Relaxed structures: SrTiO3/NaTaO3 on NaTaO3(001)

Each layer is strained to the substrate's lattice, and an alloy is one ordered cell. In a superlattice, the layers' middles were held while the interfaces relaxed.

Bulk SrTiO3, strained in its (001) plane, started from a⁻a⁻c⁺ tilts (SrTiO3), relaxed in r2SCAN:
{"group": "Pnma", "cell": {"a": 5.49, "b": 7.838, "c": 5.49}, "sites": [["O", "4c", 0, 0.25, 0.0216], ["O", "8d", 0.2498, 0.011, 0.7498], ["Sr", "4c", 0, 0.75, 0.4993], ["Ti", "4a", 0, 0, 0]]}

A superlattice of the two layers (11 Na, 72 O, 13 Sr, 11 Ta and 13 Ti atoms), relaxed in r2SCAN:
120
Lattice="5.49 0 0 0 5.49 0 0 -0.0016 46.9173" pbc="T T T"
Ta 5.487 5.464 0.041
O 3.955 1.212 0.115
Ti 2.711 2.72 0.063
O 4.265 3.94 0.119
Na 5.483 2.648 1.898
O 2.44 2.788 1.935
Na 2.742 5.387 1.895
O 0.317 0.056 1.955
O 3.884 1.124 3.646
O 4.35 3.874 3.642
Ta 5.48 0.007 3.913
Ta 2.755 2.75 3.876
O 1.154 1.571 4.143
O 1.584 4.316 4.137
Na 2.725 0.132 5.825
O 3.105 2.665 5.833
Na 0.017 2.872 5.828
O 5.118 5.406 5.839
O 1.162 1.581 7.511
O 1.583 4.326 7.511
Ta 0 0 7.777
Ta 2.745 2.745 7.777
O 3.907 1.164 8.043
O 4.328 3.909 8.043
O 0.369 0.074 9.721
Na 5.475 2.617 9.721
O 2.376 2.819 9.721
Na 2.76 5.362 9.721
O 3.907 1.164 11.399
O 4.328 3.909 11.399
Ta 0 0 11.666
Ta 2.745 2.745 11.666
O 1.162 1.581 11.932
O 1.583 4.326 11.932
Na 2.73 0.128 13.61
O 3.114 2.671 13.61
Na 0.015 2.873 13.61
O 5.121 5.416 13.61
O 1.151 1.588 15.281
O 1.585 4.331 15.321
Ta 5.484 0.006 15.551
Ta 2.748 2.742 15.553
O 3.886 1.144 15.791
O 4.337 3.897 15.818
O 0.318 0.129 17.497
Na 0.001 2.616 17.49
O 2.413 2.765 17.497
Na 2.738 5.373 17.49
O 4.357 3.886 19.203
O 3.865 1.118 19.303
Ta 5.485 5.459 19.448
Ta 2.721 2.729 19.458
O 1.651 4.391 19.574
O 1.139 1.613 19.711
O 2.976 2.792 21.395
O 5.311 5.391 21.393
Sr 2.736 0.034 21.565
Na 5.463 2.771 21.629
O 1.345 1.4 23.257
O 1.402 4.153 23.329
Ti 5.481 0.013 23.39
Ti 2.748 2.765 23.39
O 4.08 1.341 23.46
O 4.115 4.119 23.524
O 0.102 0.036 25.333
Sr 2.744 0.009 25.342
O 2.644 2.712 25.333
Sr 5.486 2.753 25.308
O 4.03 4.206 27.232
Ti 0.007 0.003 27.292
O 4.209 1.463 27.257
Ti 2.736 2.742 27.291
O 1.281 4.025 27.319
O 1.467 1.279 27.356
Sr 5.488 2.741 29.243
O 2.776 2.758 29.249
Sr 2.751 5.483 29.248
O 5.458 5.482 29.249
Ti 0 -0.001 31.206
O 4.005 1.259 31.208
O 1.26 1.485 31.205
Ti 2.745 2.744 31.206
O 4.23 4.004 31.208
O 1.485 4.23 31.205
O 0.002 -0.001 33.17
Sr 2.745 -0.001 33.17
Sr 0 2.744 33.17
O 2.743 2.744 33.17
Ti 0 -0.001 35.134
O 1.485 1.259 35.136
O 4.23 1.484 35.133
Ti 2.745 2.744 35.134
O 1.26 4.004 35.136
O 4.005 4.229 35.133
Sr 2.745 -0.001 37.098
O 5.488 -0.001 37.098
Sr 0 2.744 37.098
O 2.747 2.744 37.098
Ti 0.007 0.002 39.041
O 1.263 1.48 39.031
O 1.478 4.229 39.031
O 4.017 1.27 39.084
Ti 2.738 2.747 39.074
O 4.222 4.019 39.084
O 0.075 -0.001 41.02
Sr 2.744 0.006 41.012
O 2.672 2.744 41.011
Sr 0.001 2.75 41.013
Ti 5.481 0.006 42.942
O 4.189 1.443 42.893
O 4.048 4.193 42.892
Ti 2.755 2.752 43.016
O 1.431 1.311 43.052
O 1.306 4.06 43.052
Sr 2.741 0.017 44.898
O 2.9 2.737 44.928
Sr 5.487 2.755 44.897
O 5.327 5.48 44.943
O 1.245 1.503 46.702
O 1.518 4.23 46.707
